Relaxed surfaces of MgIrBa (P4/nmm)

Miller indices refer to the conventional cell with roughly a = 4.3 Å, c = 7.8 Å. A slab's termination, or an adsorbate's site, needn't be the most stable one. Unless it was free, the lattice is the bulk crystal's, which may come from another functional.

A (001) slab (4 Ba, 4 Ir and 4 Mg atoms), relaxed in r2SCAN+rVV10:
12
Lattice="4.2866 0 0 0 4.2866 0 0 0 29.3635" pbc="T T F"
Ba 3.215 3.215 7.842
Ir 1.072 1.072 9.042
Mg 3.215 1.072 10.666
Mg 1.072 3.215 10.666
Ir 3.215 3.215 12.346
Ba 1.072 1.072 13.403
Ba 3.215 3.215 15.96
Ir 1.072 1.072 17.018
Mg 3.215 1.072 18.698
Mg 1.072 3.215 18.698
Ir 3.215 3.215 20.321
Ba 1.072 1.072 21.521

A (113) slab (12 Ba, 12 Ir and 12 Mg atoms), relaxed in r2SCAN+rVV10:
36
Lattice="6.0622 0 0 3.0311 12.167 0 0 0 27.9508" pbc="T T F"
Ba 6.062 2.303 8.066
Ir 3.031 3.13 8.957
Mg 1.607 5.363 9.054
Mg 4.456 5.363 9.054
Ir 3.031 7.552 9.615
Ba 6.062 8.288 9.761
Ba 3.031 0.228 9.93
Ir 6.062 1.016 10.835
Mg 1.523 3.184 11.122
Mg 4.539 3.184 11.122
Ir 6.062 5.421 11.172
Ba 3.031 10.095 11.704
Ba 3.031 6.146 12.115
Ir 6.062 10.811 12.628
Mg 1.523 0.862 13.061
Mg 4.539 0.862 13.061
Ir 3.031 3.067 13.366
Ba 6.062 7.803 13.775
Ba 6.062 3.78 14.175
Ir 3.031 8.515 14.585
Mg 4.539 10.72 14.889
Mg 7.585 10.72 14.889
Ir 6.062 0.772 15.322
Ba 3.031 5.437 15.836
Ba 3.031 1.488 16.246
Ir 6.062 6.161 16.779
Mg 4.539 8.399 16.829
Mg 7.585 8.399 16.829
Ir 6.062 10.567 17.116
Ba 3.031 11.355 18.021
Ba 6.062 3.294 18.19
Ir 3.031 4.031 18.336
Mg 1.607 6.219 18.897
Mg 4.456 6.219 18.897
Ir 3.031 8.453 18.994
Ba 6.062 9.28 19.885

A (223) slab (16 Ba, 16 Ir and 16 Mg atoms), relaxed in r2SCAN+rVV10:
48
Lattice="6.0622 0 0 3.0311 18.5496 0 0 0 26.0572" pbc="T T F"
Ba 6.062 14.191 8.244
Ba 3.031 1.944 8.257
Mg 4.46 17.384 8.445
Mg 7.664 17.384 8.445
Ir 6.062 1.095 8.468
Ir 3.031 15.206 8.91
Ba 6.062 10.057 9.617
Ba 6.062 3.927 9.784
Ir 3.031 9.325 9.836
Mg 1.624 7.057 9.889
Mg 4.438 7.057 9.889
Ir 3.031 4.862 10.41
Ir 6.062 17.904 10.479
Ba 3.031 12.459 10.739
Mg 4.554 15.699 10.992
Mg 7.571 15.699 10.992
Ba 6.062 0.281 11.201
Ir 6.062 13.468 11.3
Ir 6.062 7.705 11.853
Ba 3.031 2.405 12.31
Mg 1.52 5.58 12.522
Mg 4.542 5.58 12.522
Ba 3.031 8.747 12.645
Ir 6.062 3.391 12.897
Ir 3.031 16.261 13.16
Ba 6.062 10.905 13.412
Mg 4.551 14.072 13.536
Mg 7.573 14.072 13.536
Ba 6.062 17.247 13.748
Ir 3.031 11.947 14.204
Ir 3.031 6.184 14.758
Ba 6.062 0.822 14.857
Mg 1.523 3.953 15.065
Mg 4.54 3.953 15.065
Ba 6.062 7.193 15.318
Ir 3.031 1.748 15.578
Ir 6.062 14.79 15.647
Ir 6.062 10.327 16.221
Mg 4.655 12.595 16.168
Mg 7.469 12.595 16.168
Ba 3.031 15.725 16.273
Ba 3.031 9.595 16.44
Ir 6.062 4.446 17.147
Ir 6.062 0.007 17.589
Mg 1.429 2.268 17.612
Mg 4.633 2.268 17.612
Ba 3.031 5.461 17.814
Ba 6.062 17.708 17.801

A (103) slab (10 Ba, 10 Ir and 10 Mg atoms), relaxed in r2SCAN+rVV10:
30
Lattice="4.2866 0 0 0 15.1896 0 0 0 26.602" pbc="T T F"
Mg 3.215 3.118 8.205
Ba 1.072 13.551 8.22
Ir 3.215 0.533 8.375
Ba 3.215 6.361 8.944
Mg 1.072 1.513 9.515
Ir 1.072 4.27 9.532
Ba 1.072 10.017 10.308
Ir 3.215 12.388 10.37
Mg 3.215 14.985 10.812
Ba 3.215 3.111 11.685
Mg 1.072 13.173 11.812
Ir 1.072 0.696 12.167
Ir 3.215 8.673 12.268
Ba 1.072 6.312 12.388
Mg 3.215 11.335 12.825
Mg 1.072 9.503 13.777
Ba 3.215 14.526 14.214
Ir 1.072 12.165 14.334
Ir 3.215 4.952 14.435
Mg 3.215 7.665 14.79
Ba 1.072 2.538 14.917
Mg 1.072 5.853 15.79
Ir 1.072 8.45 16.232
Ba 3.215 10.821 16.294
Ir 3.215 1.378 17.07
Mg 3.215 4.136 17.087
Ba 1.072 14.477 17.658
Ir 1.072 5.116 18.227
Mg 1.072 2.53 18.397
Ba 3.215 7.287 18.382

A (112) slab (10 Ba, 10 Ir and 10 Mg atoms), relaxed in r2SCAN+rVV10:
30
Lattice="6.0622 0 0 0 10.1044 0 0 0 26.3624" pbc="T T F"
Ba 0 3.459 7.933
Mg 1.612 6.555 8.451
Mg 4.45 6.555 8.451
Ir 3.031 8.802 8.617
Ba 0 9.528 8.63
Ir 3.031 4.351 8.698
Ba 3.031 1.552 10.208
Ir 0 6.933 10.53
Mg 1.518 4.702 10.83
Mg 4.544 4.702 10.83
Ir 0 2.451 10.909
Ba 3.031 7.833 11.314
Ba 0 9.841 12.636
Ir 3.031 5.045 13.046
Mg 1.517 2.83 13.181
Mg 4.545 2.83 13.181
Ir 3.031 0.615 13.316
Ba 0 5.924 13.726
Ba 3.031 7.932 15.048
Mg 1.518 0.959 15.532
Mg 4.544 0.959 15.532
Ir 0 3.21 15.454
Ir 0 8.832 15.832
Ba 3.031 4.109 16.154
Ir 3.031 1.309 17.664
Ba 0 6.238 17.733
Ir 3.031 6.963 17.745
Mg 1.612 9.21 17.911
Mg 4.45 9.21 17.911
Ba 0 2.202 18.429

A (215) slab (18 Ba, 18 Ir and 18 Mg atoms), relaxed in r2SCAN+rVV10:
54
Lattice="9.5851 0 0 0 12.5389 0 0 0 26.7863" pbc="T T F"
Ba 9.091 10.276 8.089
Mg 5.22 6.497 8.29
Ir 6.332 8.852 8.471
Ba 4.514 3.263 8.767
Mg 8.049 6.971 8.882
Ir 6.926 4.559 9.108
Ba 5.18 11.532 9.066
Mg 1.611 7.639 9.422
Ir 2.357 10.157 9.597
Ba 0.452 4.472 10.039
Ir 3.393 5.804 10.124
Mg 4.329 8.439 10.177
Ba 1.42 0.484 10.303
Ir 8.16 11.546 10.687
Mg 7.221 9.082 10.859
Ir 9.229 7.25 11.255
Ba 7.221 1.993 11.379
Mg 0.507 9.813 11.404
Ba 6.221 5.876 11.601
Ir 4.313 0.579 11.712
Mg 3.345 10.606 12.01
Mg 6.208 11.346 12.548
Ba 3.344 3.464 12.634
Ir 5.256 8.835 12.696
Ba 2.386 7.334 12.811
Ir 0.485 2.086 12.862
Mg 9.112 12.069 13.125
Mg 2.391 0.305 13.661
Ir 1.432 10.288 13.924
Ba 9.116 5.039 13.975
Ir 6.246 3.538 14.09
Mg 5.294 1.028 14.238
Ba 8.158 8.91 14.153
Mg 8.157 1.767 14.776
Ir 7.19 11.794 15.075
Ba 5.281 6.498 15.185
Mg 1.41 2.561 15.383
Ba 4.281 10.381 15.407
Ir 2.273 5.124 15.531
Mg 4.281 3.291 15.927
Ir 3.342 0.827 16.099
Ba 0.497 11.889 16.483
Mg 7.174 3.934 16.609
Ir 8.109 6.57 16.662
Ba 1.465 7.901 16.747
Ir 9.145 2.217 17.189
Mg 0.306 4.735 17.365
Ba 6.322 0.842 17.721
Ir 4.576 7.814 17.678
Mg 3.454 5.402 17.905
Ba 6.988 9.111 18.019
Ir 5.17 3.522 18.315
Mg 6.282 5.876 18.497
Ba 2.411 2.097 18.697
